Relaxed structures: Pm-3m ScPt(110) on Pn-3m SiC2N4(110)

4 cells of ScPt(110) on 1 of SiC2N4(110), with [001] along [001]; the film is strained by +1.1% and +1.1% in the plane and −0.9% along its normal. The learned potential PET-MAD placed the film on the substrate, for up to three pairs of terminations. DFT then relaxed up to 6 Å on each side of the interface, with the rest of the substrate held and the rest of the film rigid, and the same atoms of each slab alone.

The strained slab of Pm-3m ScPt(110) alone (20 Pt and 20 Sc atoms), relaxed in r2SCAN+rVV10:
40
Lattice="6.6394 0 0 0 9.3895 0 0 0 22.4" pbc="T T F"
Sc 0.554 2.37 6.653
Sc 3.873 2.37 6.653
Sc 0.554 7.064 6.653
Sc 3.873 7.064 6.653
Pt 2.213 0.021 6.871
Pt 5.532 0.021 6.871
Pt 2.213 4.716 6.871
Pt 5.532 4.716 6.871
Pt 2.212 2.37 8.916
Pt 5.532 2.37 8.916
Pt 2.212 7.065 8.916
Pt 5.532 7.065 8.916
Sc 0.553 0.023 8.953
Sc 3.872 0.023 8.953
Sc 0.553 4.718 8.953
Sc 3.872 4.718 8.953
Pt 2.213 0.024 11.2
Pt 5.532 0.024 11.2
Sc 0.553 2.371 11.2
Sc 3.873 2.371 11.2
Pt 2.213 4.719 11.2
Pt 5.532 4.719 11.2
Sc 0.553 7.066 11.2
Sc 3.873 7.066 11.2
Sc 0.553 0.015 13.469
Sc 3.872 0.015 13.469
Pt 2.209 2.361 13.509
Pt 5.529 2.361 13.509
Sc 0.553 4.709 13.469
Sc 3.872 4.709 13.469
Pt 2.209 7.056 13.509
Pt 5.529 7.056 13.509
Pt 2.213 0.012 15.535
Pt 5.533 0.012 15.535
Pt 2.213 4.707 15.535
Pt 5.533 4.707 15.535
Sc 0.556 2.363 15.774
Sc 3.876 2.363 15.774
Sc 0.556 7.058 15.774
Sc 3.876 7.058 15.774
